Relaxed structures from a DFT study of the reaction O-HfCl3* + MeOH → O-HfCl2(OMe)* + HCl (co-reactant's ligand exchange; following O-H* + HfCl4 → O-HfCl3* + HCl; the grafted Hf is bonded to one O and one OH of the surface) on α-cristobalite SiO2(101) with 4.9 single silanols per nm²

They can include metastable forms and reference structures, such as a clean host or a free molecule. Learned potentials proposed many of the starting structures, and made any amorphous part.

A slab (CCl3H19HfO65Si32), relaxed in r2SCAN+rVV10 with the first 40 atoms held:
121
Lattice="12.8567 0 0 -2.0524 12.6918 0 0 0 27.5" pbc="T T F"
H 7.08 2.814 6
H 3.353 5.987 6
H -0.375 9.16 6
H 8.755 12.333 6
H 1.73 0.184 6.474
H 10.859 3.357 6.474
H 7.132 6.53 6.474
H 3.405 9.703 6.474
O 5.86 1.102 7.332
O 2.133 4.275 7.332
O 11.262 7.448 7.332
O 7.535 10.621 7.332
Si 6.589 2.542 7.355
Si 2.862 5.715 7.355
Si -0.866 8.888 7.355
Si 8.264 12.061 7.355
Si 2.254 0.295 7.843
O 9.267 0.518 7.773
Si 11.383 3.467 7.843
O 5.539 3.691 7.773
Si 7.656 6.64 7.843
O 1.812 6.864 7.773
Si 3.929 9.813 7.843
O 10.941 10.037 7.773
O 0 2.816 7.898
O 9.129 5.989 7.898
O 5.402 9.162 7.898
O 1.675 12.335 7.898
Si 5.232 0.017 8.345
O 2.383 1.84 8.29
Si 1.505 3.19 8.345
O 11.512 5.013 8.29
Si 10.634 6.363 8.345
O 7.785 8.186 8.29
Si 6.907 9.536 8.345
O 4.058 11.358 8.29
O 7.806 2.577 8.414
O 4.078 5.75 8.414
O 0.351 8.923 8.414
O 9.481 12.096 8.414
Si 1.651 8.061 8.848
Si 9.107 1.721 8.854
O 10.407 2.677 8.864
Si 5.377 4.89 8.85
O 6.678 5.85 8.863
O 2.951 9.021 8.863
Si 10.784 11.237 8.859
O -0.777 12.199 8.86
O 5.214 0.675 9.82
O 1.509 3.859 9.807
O 10.644 7.013 9.821
O 6.919 10.19 9.819
O 5.192 4.301 10.344
O 1.477 7.434 10.327
O 8.927 1.159 10.363
O 10.632 10.667 10.366
O 0.041 2.238 11.249
Si 0.823 3.657 11.246
Si 4.526 0.499 11.269
O 9.152 5.407 11.257
Si 9.959 6.813 11.263
O 5.421 8.6 11.27
Si 6.235 10 11.26
O 1.647 11.804 11.286
O 3.565 1.748 11.611
O -0.194 4.875 11.557
O 8.958 8.044 11.573
O 5.229 11.229 11.56
Si 9.396 1.406 11.897
Si 5.655 4.56 11.874
Si 1.916 7.732 11.856
Si 11.075 10.915 11.912
O 2.035 9.316 12.085
O 10.86 0.807 12.183
O 9.496 2.976 12.246
O 7.117 3.951 12.162
O 5.789 6.145 12.16
O 3.383 7.13 12.186
O -0.323 10.318 12.249
O -1.683 12.492 12.236
Si 4.939 7.494 12.348
O 5.718 0.497 12.369
Si 12.416 1.184 12.393
O 1.986 3.723 12.361
Si 8.661 4.349 12.39
O 11.112 6.835 12.399
O 7.391 10.021 12.388
Si 1.246 10.69 12.404
Si -0.413 5.976 12.729
Si 8.718 9.154 12.732
Si 4.993 12.355 12.695
O 8.33 0.623 12.846
Si 3.299 2.865 12.763
O 0.851 6.988 12.823
O 9.985 10.148 12.839
O 4.583 3.85 12.853
O -0.181 1.86 13.85
O 1.706 11.236 13.842
O 8.891 5.019 13.855
O 5.183 8.087 13.86
O -0.73 5.236 14.143
O 8.324 8.418 14.131
O 4.664 11.574 14.121
H 0.73 1.825 14.18
O 2.872 2.209 14.174
H 9.788 4.965 14.211
H 6.097 8.201 14.164
H -0.342 4.368 14.299
H 8.75 7.582 14.348
H 3.87 8.765 14.623
H 3.517 1.732 14.729
H 5.372 11.424 14.772
O 2.973 8.997 14.969
H 2.787 6.959 15.267
Hf 2.761 11.162 15.505
C 2.554 7.883 15.795
H 1.482 7.971 15.938
Cl 4.946 0.82 15.976
H 3.068 7.919 16.756
Cl 4.728 10.601 16.855
Cl 1.062 10.62 17.007

A slab (CCl3H19HfO65Si32), relaxed in r2SCAN+rVV10 with the first 40 atoms held:
121
Lattice="12.8567 0 0 -2.0524 12.6918 0 0 0 27.5" pbc="T T F"
H 7.08 2.814 6
H 3.353 5.987 6
H -0.375 9.16 6
H 8.755 12.333 6
H 1.73 0.184 6.474
H 10.859 3.357 6.474
H 7.132 6.53 6.474
H 3.405 9.703 6.474
O 5.86 1.102 7.332
O 2.133 4.275 7.332
O 11.262 7.448 7.332
O 7.535 10.621 7.332
Si 6.589 2.542 7.355
Si 2.862 5.715 7.355
Si -0.866 8.888 7.355
Si 8.264 12.061 7.355
Si 2.254 0.295 7.843
O 9.267 0.518 7.773
Si 11.383 3.467 7.843
O 5.539 3.691 7.773
Si 7.656 6.64 7.843
O 1.812 6.864 7.773
Si 3.929 9.813 7.843
O 10.941 10.037 7.773
O 0 2.816 7.898
O 9.129 5.989 7.898
O 5.402 9.162 7.898
O 1.675 12.335 7.898
Si 5.232 0.017 8.345
O 2.383 1.84 8.29
Si 1.505 3.19 8.345
O 11.512 5.013 8.29
Si 10.634 6.363 8.345
O 7.785 8.186 8.29
Si 6.907 9.536 8.345
O 4.058 11.358 8.29
O 7.806 2.577 8.414
O 4.078 5.75 8.414
O 0.351 8.923 8.414
O 9.481 12.096 8.414
Si 1.651 8.062 8.848
Si 9.106 1.72 8.854
O 10.406 2.677 8.864
Si 5.378 4.89 8.851
O 6.677 5.85 8.863
O 2.951 9.021 8.863
Si 10.784 11.237 8.859
O -0.777 12.199 8.86
O 5.216 0.676 9.819
O 1.509 3.86 9.807
O 10.64 7.011 9.823
O 6.919 10.193 9.817
O 5.195 4.301 10.344
O 1.477 7.436 10.327
O 8.928 1.149 10.359
O 10.635 10.664 10.364
Si 0.824 3.659 11.247
Si 4.529 0.5 11.268
O 0.037 2.243 11.251
O 9.152 5.411 11.271
Si 9.959 6.815 11.269
O 5.429 8.595 11.265
Si 6.236 10 11.258
O 1.652 11.804 11.284
O 3.566 1.747 11.61
O -0.189 4.88 11.559
O 8.963 8.049 11.584
O 5.224 11.223 11.562
Si 9.4 1.398 11.891
Si 5.659 4.556 11.875
Si 1.922 7.734 11.855
Si 11.083 10.917 11.908
O 2.044 9.317 12.085
O 10.864 0.798 12.178
O 9.501 2.969 12.231
O 7.12 3.946 12.164
O 5.794 6.142 12.162
O 3.389 7.129 12.179
O -0.317 10.317 12.246
O -1.672 12.496 12.223
Si 4.945 7.491 12.344
O 5.722 0.499 12.369
Si 12.418 1.182 12.39
O 1.988 3.722 12.361
Si 8.665 4.34 12.394
O 11.117 6.84 12.401
O 7.392 10.026 12.385
Si 1.252 10.691 12.403
Si -0.407 5.982 12.731
Si 8.722 9.167 12.735
Si 4.995 12.353 12.694
O 8.335 0.617 12.843
Si 3.3 2.864 12.763
O 0.857 6.992 12.824
O 9.991 10.159 12.839
O 4.585 3.849 12.852
O 1.714 11.238 13.84
O -0.183 1.849 13.85
O 8.896 4.985 13.868
O 5.186 8.09 13.854
O -0.726 5.245 14.146
O 8.322 8.452 14.143
O 4.667 11.575 14.124
H 0.728 1.814 14.181
O 2.874 2.207 14.174
H 9.798 4.943 14.214
H 6.099 8.203 14.163
H -0.32 4.388 14.315
H 8.804 7.669 14.423
H 3.872 8.775 14.612
H 3.52 1.733 14.729
H 5.374 11.431 14.775
O 2.98 9 14.972
H 2.842 6.964 15.303
Hf 2.764 11.166 15.505
C 2.593 7.89 15.82
Cl 4.946 0.824 15.978
H 1.521 7.957 15.972
H 3.116 7.952 16.775
Cl 4.73 10.612 16.861
Cl 1.063 10.621 17.004

A slab (CCl3H19HfO65Si32), relaxed in r2SCAN+rVV10 with the first 40 atoms held:
121
Lattice="12.8567 0 0 -2.0524 12.6918 0 0 0 27.5" pbc="T T F"
H 7.08 2.814 6
H 3.353 5.987 6
H -0.375 9.16 6
H 8.755 12.333 6
H 1.73 0.184 6.474
H 10.859 3.357 6.474
H 7.132 6.53 6.474
H 3.405 9.703 6.474
O 5.86 1.102 7.332
O 2.133 4.275 7.332
O 11.262 7.448 7.332
O 7.535 10.621 7.332
Si 6.589 2.542 7.355
Si 2.862 5.715 7.355
Si -0.866 8.888 7.355
Si 8.264 12.061 7.355
Si 2.254 0.295 7.843
O 9.267 0.518 7.773
Si 11.383 3.467 7.843
O 5.539 3.691 7.773
Si 7.656 6.64 7.843
O 1.812 6.864 7.773
Si 3.929 9.813 7.843
O 10.941 10.037 7.773
O 0 2.816 7.898
O 9.129 5.989 7.898
O 5.402 9.162 7.898
O 1.675 12.335 7.898
Si 5.232 0.017 8.345
O 2.383 1.84 8.29
Si 1.505 3.19 8.345
O 11.512 5.013 8.29
Si 10.634 6.363 8.345
O 7.785 8.186 8.29
Si 6.907 9.536 8.345
O 4.058 11.358 8.29
O 7.806 2.577 8.414
O 4.078 5.75 8.414
O 0.351 8.923 8.414
O 9.481 12.096 8.414
Si 1.646 8.064 8.847
Si 9.104 1.717 8.86
O 10.407 2.671 8.865
Si 5.377 4.895 8.857
O 6.682 5.846 8.864
O 2.953 9.016 8.866
Si 10.783 11.238 8.854
O -0.775 12.198 8.861
O 5.216 0.659 9.829
O 1.522 3.843 9.813
O 10.644 6.993 9.828
O 6.981 10.175 9.822
O 1.403 7.477 10.329
O 8.908 1.149 10.367
O 5.182 4.36 10.372
O 10.629 10.661 10.354
O 0.058 2.168 11.214
Si 0.838 3.587 11.244
O 5.531 8.457 11.16
Si 4.568 0.408 11.284
O 9.238 5.305 11.271
Si 9.995 6.741 11.281
Si 6.318 9.871 11.251
O 1.719 11.691 11.265
O -0.185 4.788 11.577
O 8.967 7.937 11.629
O 5.264 11.058 11.571
O 3.591 1.621 11.694
Si 9.383 1.326 11.909
Si 5.648 4.56 11.913
Si 1.909 7.671 11.851
Si 11.085 10.882 11.896
O 3.39 7.044 12.003
O 10.867 0.747 12.142
O 7.119 3.947 12.142
O 2.05 9.233 12.23
O -0.309 10.267 12.194
O 9.45 2.88 12.333
O 5.755 6.117 12.344
Si 4.91 7.49 12.301
O -1.656 12.453 12.251
O 5.78 0.362 12.36
Si 12.416 1.133 12.368
O 2 3.617 12.359
Si 8.667 4.292 12.409
O 11.166 6.782 12.394
O 7.43 9.882 12.416
Si 1.248 10.626 12.401
Si -0.388 5.895 12.746
Si 5.033 12.187 12.694
O 8.359 0.466 12.845
Si 3.318 2.791 12.791
O 0.898 6.876 12.83
Si 8.788 9.064 12.789
O 10.008 10.121 12.82
O 4.598 3.776 12.856
O 5.056 8.369 13.669
O -0.208 1.837 13.819
O 1.644 11.262 13.838
O 8.857 4.992 13.866
H 4.966 10.371 14.004
O 4.672 11.303 14.083
H 0.686 1.772 14.185
O 2.9 2.192 14.238
H 9.763 5.038 14.201
O -0.728 5.155 14.153
O 8.674 8.385 14.248
H -0.395 4.258 14.276
H 8.435 7.454 14.29
H 4.439 8.208 14.4
H 3.605 1.828 14.795
Cl 5.561 1.076 15.435
Hf 2.759 11.465 15.408
Cl 2.986 9.054 15.795
Cl 1.067 11.824 16.995
O 4.297 11.283 17.091
H 4.277 10.368 17.402
H 6.923 0.436 17.754
C 4.561 12.184 18.191
H 5.362 11.771 18.801
H 3.654 12.325 18.778

A slab (CCl3H19HfO65Si32), relaxed in r2SCAN+rVV10 with the first 40 atoms held:
121
Lattice="12.8567 0 0 -2.0524 12.6918 0 0 0 27.5" pbc="T T F"
H 7.08 2.814 6
H 3.353 5.987 6
H -0.375 9.16 6
H 8.755 12.333 6
H 1.73 0.184 6.474
H 10.859 3.357 6.474
H 7.132 6.53 6.474
H 3.405 9.703 6.474
O 5.86 1.102 7.332
O 2.133 4.275 7.332
O 11.262 7.448 7.332
O 7.535 10.621 7.332
Si 6.589 2.542 7.355
Si 2.862 5.715 7.355
Si -0.866 8.888 7.355
Si 8.264 12.061 7.355
Si 2.254 0.294 7.843
O 9.266 0.518 7.774
Si 11.383 3.467 7.843
O 5.539 3.691 7.774
Si 7.656 6.64 7.843
O 1.812 6.864 7.774
Si 3.929 9.813 7.843
O 10.942 10.037 7.774
O 0 2.816 7.898
O 9.129 5.989 7.898
O 5.402 9.162 7.898
O 1.675 12.335 7.898
Si 5.232 0.017 8.345
O 2.383 1.84 8.29
Si 1.505 3.19 8.345
O 11.512 5.013 8.29
Si 10.634 6.363 8.345
O 7.785 8.186 8.29
Si 6.907 9.536 8.345
O 4.058 11.358 8.29
O 7.806 2.577 8.414
O 4.078 5.75 8.414
O 0.351 8.923 8.414
O 9.48 12.096 8.414
Si 1.651 8.061 8.848
Si 9.107 1.719 8.854
O 10.406 2.677 8.865
Si 5.377 4.89 8.851
O 6.677 5.849 8.863
O 2.951 9.021 8.863
Si 10.784 11.237 8.858
O -0.777 12.199 8.86
O 5.218 0.678 9.819
O 1.509 3.859 9.808
O 10.636 7.01 9.825
O 6.921 10.194 9.817
O 5.191 4.301 10.344
O 1.479 7.436 10.327
O 8.928 1.146 10.358
O 10.636 10.661 10.363
Si 4.532 0.502 11.268
O 0.037 2.249 11.258
Si 0.827 3.663 11.25
O 9.159 5.411 11.283
Si 9.963 6.817 11.275
O 5.438 8.592 11.267
Si 6.24 9.999 11.258
O 1.656 11.805 11.281
O 3.57 1.748 11.611
O -0.182 4.887 11.565
O 8.966 8.05 11.594
O 5.225 11.22 11.561
Si 9.405 1.392 11.889
Si 5.664 4.553 11.873
Si 1.93 7.736 11.853
Si -1.766 10.918 11.903
O 7.124 3.936 12.15
O 2.055 9.319 12.08
O 10.869 0.79 12.171
O 9.508 2.964 12.228
O 5.802 6.138 12.163
O 3.397 7.128 12.176
O -0.31 10.314 12.239
O -1.661 12.497 12.213
Si 4.954 7.487 12.345
O 5.726 0.498 12.368
Si 12.421 1.178 12.389
O 1.993 3.723 12.364
Si 8.667 4.332 12.396
O 11.124 6.847 12.403
O 7.397 10.03 12.384
Si 1.258 10.69 12.399
Si -0.399 5.99 12.734
Si 8.728 9.176 12.739
Si 4.998 12.35 12.693
O 8.34 0.612 12.843
Si 3.305 2.864 12.765
O 0.867 6.999 12.827
O 10 10.164 12.839
O 4.592 3.847 12.854
O 1.715 11.237 13.838
O -0.184 1.83 13.856
O 8.884 4.961 13.878
O 5.192 8.085 13.856
O 4.668 11.573 14.123
H 0.726 1.796 14.188
O 2.881 2.208 14.176
H 9.781 4.919 14.232
O -0.718 5.263 14.154
H 6.104 8.192 14.169
O 8.326 8.477 14.154
H -0.28 4.428 14.348
H 8.856 7.75 14.489
H 3.88 8.766 14.612
H 3.528 1.732 14.73
H 5.377 11.422 14.77
O 2.984 8.995 14.963
H 2.823 6.957 15.273
Hf 2.768 11.16 15.501
C 2.577 7.881 15.795
H 1.503 7.956 15.935
Cl 4.947 0.816 15.981
H 3.088 7.929 16.756
Cl 4.732 10.597 16.857
Cl 1.066 10.609 16.999

A slab (CCl2H18HfO65Si32), relaxed in r2SCAN+rVV10 with the first 40 atoms held:
119
Lattice="12.8567 0 0 -2.0524 12.6918 0 0 0 27.5" pbc="T T F"
H 7.08 2.814 6
H 3.353 5.987 6
H -0.375 9.16 6
H 8.755 12.333 6
H 1.73 0.184 6.474
H 10.859 3.357 6.474
H 7.132 6.53 6.474
H 3.405 9.703 6.474
O 5.86 1.102 7.332
O 2.133 4.275 7.332
O 11.262 7.448 7.332
O 7.535 10.621 7.332
Si 6.589 2.542 7.355
Si 2.862 5.715 7.355
Si -0.866 8.888 7.355
Si 8.264 12.061 7.355
Si 2.254 0.295 7.843
O 9.267 0.518 7.773
Si 11.383 3.467 7.843
O 5.539 3.691 7.773
Si 7.656 6.64 7.843
O 1.812 6.864 7.773
Si 3.929 9.813 7.843
O 10.941 10.037 7.773
O 0 2.816 7.898
O 9.129 5.989 7.898
O 5.402 9.162 7.898
O 1.675 12.335 7.898
Si 5.232 0.017 8.345
O 2.383 1.84 8.29
Si 1.505 3.19 8.345
O 11.512 5.013 8.29
Si 10.634 6.363 8.345
O 7.785 8.186 8.29
Si 6.907 9.536 8.345
O 4.058 11.358 8.29
O 7.806 2.577 8.414
O 4.078 5.75 8.414
O 0.351 8.923 8.414
O 9.481 12.096 8.414
Si 1.645 8.062 8.846
Si 9.106 1.72 8.853
O 10.408 2.674 8.866
Si 5.378 4.895 8.854
O 6.682 5.848 8.863
O 2.951 9.016 8.866
Si 10.783 11.238 8.852
O -0.774 12.196 8.862
O 5.236 0.663 9.825
O 1.537 3.827 9.824
O 10.646 7.002 9.825
O 6.946 10.164 9.832
O 1.407 7.453 10.32
O 10.61 10.662 10.349
O 8.916 1.149 10.357
O 5.193 4.351 10.365
O 0.083 2.155 11.231
O 5.513 8.477 11.235
Si 4.58 0.411 11.275
Si 0.867 3.572 11.265
O 9.235 5.321 11.26
Si 10.002 6.751 11.279
Si 6.312 9.884 11.284
O 1.765 11.677 11.252
O -0.157 4.773 11.598
O 8.977 7.945 11.634
O 5.275 11.083 11.63
O 3.582 1.611 11.666
Si 1.924 7.644 11.839
Si 9.416 1.344 11.888
Si 5.67 4.546 11.901
Si -1.756 10.868 11.88
O 3.397 7.001 11.999
O 10.887 0.735 12.116
O 7.141 3.926 12.13
O -0.288 10.24 12.118
O 2.077 9.208 12.198
O 9.503 2.901 12.295
O 5.772 6.099 12.342
Si 4.905 7.463 12.341
O -1.63 12.435 12.253
O 5.784 0.416 12.367
Si 12.436 1.112 12.371
O 2.02 3.588 12.396
Si 8.688 4.293 12.392
O 11.178 6.774 12.386
O 7.454 9.901 12.421
Si 1.265 10.595 12.36
Si 5.045 12.251 12.708
O 8.374 0.531 12.84
Si 3.348 2.759 12.798
O 4.631 3.746 12.844
Si -0.377 5.891 12.752
O 0.909 6.873 12.833
Si 8.804 9.072 12.795
O 10.041 10.11 12.825
O 5.031 8.295 13.733
O -0.217 1.798 13.833
O 1.607 11.199 13.814
O 8.862 4.968 13.862
O 3.031 2.13 14.249
H 9.765 5.029 14.204
O -0.731 5.172 14.166
O 4.676 11.525 14.164
H 0.643 1.669 14.255
H -0.357 4.3 14.333
H 8.399 7.488 14.318
O 8.692 8.402 14.256
H 5.091 10.661 14.322
H 4.568 8.033 14.534
H 6.248 2.385 14.557
H 3.756 1.693 14.74
O 5.187 0.81 15.362
Hf 2.634 11.638 15.388
H 7.204 1.247 15.533
C 6.24 1.755 15.45
H 6.092 2.384 16.33
Cl 3.737 9.769 16.389
Cl 0.896 11.831 16.947

A slab (CCl2H18HfO65Si32), relaxed in r2SCAN+rVV10 with the first 40 atoms held:
119
Lattice="12.8567 0 0 -2.0524 12.6918 0 0 0 27.5" pbc="T T F"
H 7.08 2.814 6
H 3.353 5.987 6
H -0.375 9.16 6
H 8.755 12.333 6
H 1.73 0.184 6.474
H 10.859 3.357 6.474
H 7.132 6.53 6.474
H 3.405 9.703 6.474
O 5.86 1.102 7.332
O 2.133 4.275 7.332
O 11.262 7.448 7.332
O 7.535 10.621 7.332
Si 6.589 2.542 7.355
Si 2.862 5.715 7.355
Si -0.866 8.888 7.355
Si 8.264 12.061 7.355
Si 2.254 0.295 7.843
O 9.267 0.518 7.773
Si 11.383 3.467 7.843
O 5.539 3.691 7.773
Si 7.656 6.64 7.843
O 1.812 6.864 7.773
Si 3.929 9.813 7.843
O 10.941 10.037 7.773
O 0 2.816 7.898
O 9.129 5.989 7.898
O 5.402 9.162 7.898
O 1.675 12.335 7.898
Si 5.232 0.017 8.345
O 2.383 1.84 8.29
Si 1.505 3.19 8.345
O 11.512 5.013 8.29
Si 10.634 6.363 8.345
O 7.785 8.186 8.29
Si 6.907 9.536 8.345
O 4.058 11.358 8.29
O 7.806 2.577 8.414
O 4.078 5.75 8.414
O 0.351 8.923 8.414
O 9.481 12.096 8.414
Si 1.646 8.062 8.846
Si 9.106 1.719 8.852
O 10.407 2.674 8.865
Si 5.378 4.894 8.853
O 6.681 5.848 8.864
O 2.952 9.017 8.866
Si 10.783 11.238 8.852
O -0.774 12.196 8.862
O 5.238 0.667 9.824
O 1.537 3.833 9.821
O 10.636 6.997 9.828
O 6.942 10.167 9.83
O 1.42 7.456 10.324
O 10.614 10.662 10.349
O 8.92 1.136 10.352
O 5.186 4.338 10.358
O 0.086 2.162 11.226
O 5.529 8.472 11.241
Si 4.588 0.412 11.275
Si 0.869 3.579 11.262
O 9.232 5.337 11.298
Si 10.004 6.763 11.293
Si 6.313 9.887 11.284
O 1.782 11.673 11.25
O -0.152 4.78 11.6
O 5.27 11.08 11.635
O 3.581 1.605 11.668
O 8.989 7.966 11.65
Si 1.938 7.645 11.843
Si 9.429 1.34 11.877
Si 5.677 4.527 11.89
Si -1.739 10.875 11.876
O 3.412 7.005 12.012
O 10.899 0.727 12.106
O 7.144 3.894 12.104
O -0.274 10.241 12.109
O 2.093 9.209 12.205
O -1.609 12.443 12.24
O 9.519 2.898 12.269
O 5.79 6.082 12.32
Si 4.927 7.446 12.342
O 5.791 0.422 12.367
Si 12.446 1.113 12.363
O 2.026 3.592 12.389
Si 8.684 4.277 12.399
O 11.193 6.787 12.387
O 7.458 9.918 12.417
Si 1.278 10.596 12.359
Si 5.054 12.258 12.706
O 8.387 0.53 12.833
Si 3.349 2.757 12.796
O 4.637 3.738 12.841
Si -0.369 5.898 12.755
O 0.922 6.875 12.835
Si 8.814 9.103 12.801
O 10.06 10.126 12.831
O -0.21 1.795 13.827
O 5.092 8.246 13.751
O 1.615 11.205 13.812
O 8.81 4.899 13.891
H 0.655 1.679 14.243
O 3.021 2.134 14.247
H 9.699 5.06 14.232
O -0.716 5.182 14.171
O 4.687 11.549 14.172
H -0.36 4.302 14.33
O 8.714 8.47 14.281
H 6.278 2.287 14.447
H 8.073 7.773 14.437
H 5.134 10.71 14.366
H 4.55 8.047 14.52
H 3.738 1.692 14.743
O 5.175 0.812 15.373
C 6.214 1.775 15.41
Hf 2.64 11.636 15.39
H 7.173 1.298 15.622
H 6 2.509 16.189
Cl 3.765 9.758 16.358
Cl 0.91 11.79 16.959

A slab (CCl2H18HfO65Si32), relaxed in r2SCAN+rVV10 with the first 40 atoms held:
119
Lattice="12.8567 0 0 -2.0524 12.6918 0 0 0 27.5" pbc="T T F"
H 7.08 2.814 6
H 3.353 5.987 6
H -0.375 9.16 6
H 8.755 12.333 6
H 1.73 0.184 6.474
H 10.859 3.357 6.474
H 7.132 6.53 6.474
H 3.405 9.703 6.474
O 5.86 1.102 7.332
O 2.133 4.275 7.332
O 11.262 7.448 7.332
O 7.535 10.621 7.332
Si 6.589 2.542 7.355
Si 2.862 5.715 7.355
Si -0.866 8.888 7.355
Si 8.264 12.061 7.355
Si 2.254 0.295 7.843
O 9.267 0.518 7.773
Si 11.383 3.467 7.843
O 5.539 3.691 7.773
Si 7.656 6.64 7.843
O 1.812 6.864 7.773
Si 3.929 9.813 7.843
O 10.941 10.037 7.773
O 0 2.816 7.898
O 9.129 5.989 7.898
O 5.402 9.162 7.898
O 1.675 12.335 7.898
Si 5.232 0.017 8.345
O 2.383 1.84 8.29
Si 1.505 3.19 8.345
O 11.512 5.013 8.29
Si 10.634 6.363 8.345
O 7.785 8.186 8.29
Si 6.907 9.536 8.345
O 4.058 11.358 8.29
O 7.806 2.577 8.414
O 4.078 5.75 8.414
O 0.351 8.923 8.414
O 9.481 12.096 8.414
Si 1.645 8.063 8.845
Si 9.105 1.718 8.857
O 10.408 2.673 8.865
Si 5.378 4.895 8.856
O 6.682 5.847 8.863
O 2.952 9.016 8.866
Si 10.783 11.238 8.852
O -0.775 12.197 8.862
O 5.228 0.654 9.831
O 1.53 3.834 9.82
O 10.646 7.001 9.825
O 6.965 10.167 9.827
O 1.403 7.457 10.321
O 10.617 10.661 10.35
O 8.915 1.151 10.363
O 5.184 4.361 10.369
O 0.066 2.158 11.216
O 5.504 8.48 11.201
Si 4.573 0.408 11.284
Si 0.85 3.575 11.252
O 9.236 5.317 11.26
Si 9.997 6.749 11.278
Si 6.308 9.885 11.267
O 1.734 11.685 11.264
O -0.174 4.775 11.588
O 8.972 7.945 11.628
O 5.273 11.089 11.589
O 3.587 1.62 11.676
Si 1.915 7.65 11.84
Si 9.396 1.341 11.902
Si 5.66 4.56 11.907
Si 11.091 10.874 11.886
O 3.391 7.014 12.001
O 10.873 0.744 12.137
O 7.13 3.943 12.127
O 2.061 9.213 12.204
O -0.303 10.248 12.154
O 9.479 2.898 12.311
O 5.765 6.116 12.345
Si 4.901 7.48 12.323
O -1.645 12.443 12.252
O 5.768 0.386 12.383
Si 12.423 1.122 12.366
O 2.002 3.589 12.382
Si 8.676 4.298 12.398
O 11.172 6.779 12.387
O 7.435 9.89 12.419
Si 1.255 10.604 12.38
Si -0.386 5.89 12.747
Si 5.037 12.224 12.705
O 8.359 0.51 12.843
Si 3.339 2.779 12.79
O 4.611 3.772 12.849
O 0.902 6.87 12.831
Si 8.792 9.07 12.79
O 10.019 10.12 12.823
O 5.033 8.344 13.699
O -0.205 1.818 13.823
O 1.62 11.203 13.83
O 8.854 4.994 13.857
H 5.029 10.49 14.143
O 4.678 11.399 14.113
H 0.688 1.754 14.188
O 2.983 2.161 14.245
H 9.754 5.041 14.206
O -0.73 5.162 14.159
H -0.395 4.268 14.293
H 8.395 7.482 14.308
O 8.69 8.396 14.251
H 4.575 8.098 14.51
H 3.72 1.893 14.817
Hf 2.701 11.526 15.407
Cl 5.585 1.074 15.685
Cl 3.656 9.531 16.317
O 1.335 11.702 16.671
H -0.633 11.738 17.23
C 0.362 11.864 17.661
H 2.494 0.172 18.097
H 0.506 11.121 18.448

A slab (CCl2H18HfO65Si32), relaxed in r2SCAN+rVV10 with the first 40 atoms held:
119
Lattice="12.8567 0 0 -2.0524 12.6918 0 0 0 27.5" pbc="T T F"
H 7.08 2.814 6
H 3.353 5.987 6
H -0.375 9.16 6
H 8.755 12.333 6
H 1.73 0.184 6.474
H 10.859 3.357 6.474
H 7.132 6.53 6.474
H 3.405 9.703 6.474
O 5.86 1.102 7.332
O 2.133 4.275 7.332
O 11.262 7.448 7.332
O 7.535 10.621 7.332
Si 6.589 2.542 7.355
Si 2.862 5.715 7.355
Si -0.866 8.888 7.355
Si 8.264 12.061 7.355
Si 2.254 0.294 7.843
O 9.266 0.518 7.774
Si 11.383 3.467 7.843
O 5.539 3.691 7.774
Si 7.656 6.64 7.843
O 1.812 6.864 7.774
Si 3.929 9.813 7.843
O 10.942 10.037 7.774
O 0 2.816 7.898
O 9.129 5.989 7.898
O 5.402 9.162 7.898
O 1.675 12.335 7.898
Si 5.232 0.017 8.345
O 2.383 1.84 8.29
Si 1.505 3.19 8.345
O 11.512 5.013 8.29
Si 10.634 6.363 8.345
O 7.785 8.186 8.29
Si 6.907 9.536 8.345
O 4.058 11.358 8.29
O 7.806 2.577 8.414
O 4.078 5.75 8.414
O 0.351 8.923 8.414
O 9.48 12.096 8.414
Si 1.646 8.062 8.846
Si 9.106 1.719 8.853
O 10.407 2.674 8.865
Si 5.377 4.894 8.853
O 6.681 5.847 8.864
O 2.952 9.017 8.866
Si 10.783 11.238 8.852
O -0.775 12.197 8.862
O 5.24 0.667 9.824
O 1.536 3.832 9.822
O 10.636 6.998 9.828
O 6.945 10.168 9.83
O 1.42 7.455 10.324
O 10.616 10.659 10.348
O 8.92 1.139 10.353
O 5.184 4.341 10.358
O 0.081 2.17 11.234
O 5.526 8.477 11.239
Si 4.587 0.417 11.275
Si 0.87 3.583 11.266
O 9.234 5.338 11.298
Si 10.005 6.765 11.293
Si 6.313 9.89 11.283
O 1.775 11.682 11.252
O -0.147 4.789 11.604
O 8.989 7.968 11.649
O 5.272 11.085 11.63
O 3.586 1.614 11.666
Si 1.94 7.65 11.84
Si 9.428 1.342 11.879
Si 5.678 4.531 11.889
Si -1.739 10.875 11.875
O 3.412 7.006 12.011
O 10.898 0.727 12.107
O 7.145 3.898 12.1
O -0.274 10.241 12.114
O 2.096 9.215 12.194
O -1.609 12.445 12.232
O 9.519 2.9 12.273
O 5.792 6.087 12.318
Si 4.927 7.451 12.34
O 5.79 0.424 12.369
Si 12.444 1.113 12.366
O 2.027 3.595 12.393
Si 8.684 4.279 12.399
O 11.192 6.792 12.388
O 7.457 9.919 12.418
Si 1.279 10.599 12.359
Si 5.053 12.26 12.705
O 8.386 0.533 12.835
Si 3.352 2.763 12.796
O 4.638 3.746 12.844
Si -0.366 5.908 12.758
O 0.923 6.887 12.837
Si 8.814 9.104 12.801
O 10.058 10.13 12.83
O 5.088 8.253 13.747
O -0.211 1.781 13.836
O 1.619 11.202 13.814
O 8.807 4.904 13.891
O 3.026 2.135 14.247
H 9.695 5.052 14.238
O -0.715 5.2 14.176
O 4.687 11.544 14.168
H 0.652 1.66 14.252
O 8.716 8.468 14.279
H -0.323 4.341 14.363
H 8.108 7.739 14.423
H 5.134 10.703 14.356
H 4.566 8.035 14.525
H 6.164 2.427 14.573
H 3.743 1.693 14.744
O 5.183 0.805 15.381
C 6.218 1.771 15.446
Hf 2.646 11.631 15.391
H 7.196 1.284 15.463
H 6.102 2.37 16.351
Cl 3.774 9.76 16.368
Cl 0.913 11.783 16.959
